Relaxed structures: Ni5O8

One point defect at a time was put into Ni5O8: O vacancy (site 1 of 3); Ni vacancy (site 1 of 3); Ni vacancy (site 3 of 3). The perfect cell has 26 atoms. Its lattice was held, and the atoms relaxed.

A neutral O vacancy (site 1 of 3) in Ni5O8 (C2/m), 26-atom cell, spin-polarized, not the ground state, relaxed in r2SCAN:
25
Lattice="0 -5.5777 0 4.0185 2.7888 4.8081 -5.1439 2.7888 4.6661" pbc="T T T"
Ni 0.001 0 0.053
O 0.79 -2.789 1.83
Ni -0.302 -4.165 2.365
Ni -0.302 -1.413 2.365
O -1.425 -2.789 2.923
O -1.28 0 3.047
O -3.975 -1.513 3.991
O 0.638 -1.269 4.013
O 0.638 1.269 4.013
O -3.975 1.513 3.991
Ni -2.462 -2.789 4.421
Ni 2.157 0 4.534
Ni -0.544 0 4.725
Ni -3.248 0 4.961
Ni 1.325 2.789 5.033
O -1.734 -1.289 5.426
O -1.734 1.289 5.426
O 2.87 -1.522 5.536
O 2.87 1.522 5.536
O 0.195 0 6.404
O 0.239 2.789 6.579
Ni -0.851 1.404 7.108
Ni -0.851 4.173 7.108
O -1.962 2.789 7.617
O -1.898 0 7.769

A neutral O vacancy (site 1 of 3) in Ni5O8 (C2/m), 26-atom cell, spin-polarized, not the ground state, relaxed in PBEsol (doubtful):
25
Lattice="0 -5.5267 0 3.9696 2.7634 4.8654 -5.0674 2.7634 4.71" pbc="T T T"
Ni 0.005 0 0.074
O 0.807 -2.763 1.822
Ni -0.285 -4.139 2.365
Ni -0.285 -1.388 2.365
O -1.372 -2.763 3.051
O -1.255 0 3.063
O 0.69 -1.266 4.049
O 0.69 1.266 4.049
O -3.868 -1.482 4.054
O -3.868 1.482 4.054
Ni -2.483 -2.763 4.493
Ni 2.1 0 4.594
Ni -0.538 0 4.758
Ni -3.164 0 5.008
Ni 1.333 2.763 5.068
O -1.775 -1.288 5.467
O -1.775 1.288 5.467
O 2.799 -1.488 5.599
O 2.799 1.488 5.599
O 0.193 0 6.448
O 0.249 2.763 6.602
Ni -0.834 1.392 7.181
Ni -0.834 4.135 7.181
O -1.944 2.763 7.729
O -1.851 0 7.88

A neutral Ni vacancy (site 1 of 3) in Ni5O8 (C2/m), 26-atom cell, spin-polarized, not the ground state, relaxed in r2SCAN:
{"group": "C2/m", "cell": {"a": 12.533, "b": 5.578, "c": 9.164, "beta": 130.78}, "sites": [["Ni", "2d", 0, 0.5, 0.5], ["Ni", "4i", 0.0113, 0.5, 0.7951], ["Ni", "4i", 0.0369, 0, 0.3083], ["Ni", "8j", 0.2426, 0.25, 0.2378], ["O", "4i", 0.1737, 0, 0.0687], ["O", "4i", 0.1774, 0.5, 0.58], ["O", "4i", 0.1793, 0, 0.5874], ["O", "4i", 0.1799, 0.5, 0.0658], ["O", "8j", 0.0712, 0.2753, 0.7018], ["O", "8j", 0.084, 0.2462, 0.2139]]}

A neutral Ni vacancy (site 1 of 3) in Ni5O8 (C2/m), 26-atom cell, spin-polarized, not the ground state, relaxed in PBEsol:
{"group": "C2/m", "cell": {"a": 12.559, "b": 5.527, "c": 9.038, "beta": 130.19}, "sites": [["Ni", "2d", 0, 0.5, 0.5], ["Ni", "4i", 0.0146, 0.5, 0.7982], ["Ni", "4i", 0.0331, 0, 0.303], ["Ni", "8j", 0.2407, 0.2492, 0.2385], ["O", "4i", 0.1754, 0.5, 0.5769], ["O", "4i", 0.1774, 0, 0.0699], ["O", "4i", 0.1783, 0.5, 0.0642], ["O", "4i", 0.1792, 0, 0.5816], ["O", "8j", 0.0713, 0.2689, 0.7039], ["O", "8j", 0.0807, 0.2432, 0.2135]]}

A neutral Ni vacancy (site 3 of 3) in Ni5O8 (C2/m), 26-atom cell, spin-polarized, not the ground state, relaxed in r2SCAN:
25
Lattice="0 -5.5777 0 4.0185 2.7888 4.8081 -5.1439 2.7888 4.6661" pbc="T T T"
Ni -0.019 0 0.024
O 0.712 0 1.694
O 0.715 -2.789 1.79
Ni -0.357 -4.167 2.372
Ni -0.357 -1.411 2.372
O -1.454 -2.789 2.877
O -1.334 0 3.125
O -3.921 -1.513 3.991
O 0.579 -1.356 4.001
O 0.579 1.356 4.001
O -3.921 1.513 3.991
Ni -2.463 -2.789 4.478
Ni -0.481 0 4.745
Ni 1.381 2.789 4.942
Ni -3.226 0 4.972
O -1.716 -1.286 5.449
O -1.716 1.286 5.449
O 2.786 -1.577 5.479
O 2.786 1.577 5.479
O 0.216 0 6.426
O 0.297 2.789 6.538
Ni -0.8 1.415 7.106
Ni -0.8 4.163 7.106
O -1.796 2.789 7.696
O -1.852 0 7.802

A neutral Ni vacancy (site 3 of 3) in Ni5O8 (C2/m), 26-atom cell, spin-polarized, not the ground state, relaxed in PBEsol:
25
Lattice="0 -5.5267 0 3.9696 2.7634 4.8654 -5.0674 2.7634 4.71" pbc="T T T"
Ni -0.017 0 0.033
O 0.71 0 1.711
O 0.739 -2.763 1.802
Ni -0.358 -4.125 2.394
Ni -0.358 -1.402 2.394
O -1.466 -2.763 2.923
O -1.323 0 3.16
O -3.825 -1.491 4.042
O 0.597 -1.359 4.04
O 0.597 1.359 4.04
O -3.825 1.491 4.042
Ni -2.449 -2.763 4.536
Ni -0.464 0 4.784
Ni -3.159 0 5.028
Ni 1.356 2.763 5.001
O -1.727 -1.287 5.492
O -1.727 1.287 5.492
O 2.74 -1.552 5.553
O 2.74 1.552 5.553
O 0.225 0 6.471
O 0.329 2.763 6.594
Ni -0.778 1.404 7.174
Ni -0.778 4.122 7.174
O -1.76 2.763 7.784
O -1.811 0 7.901
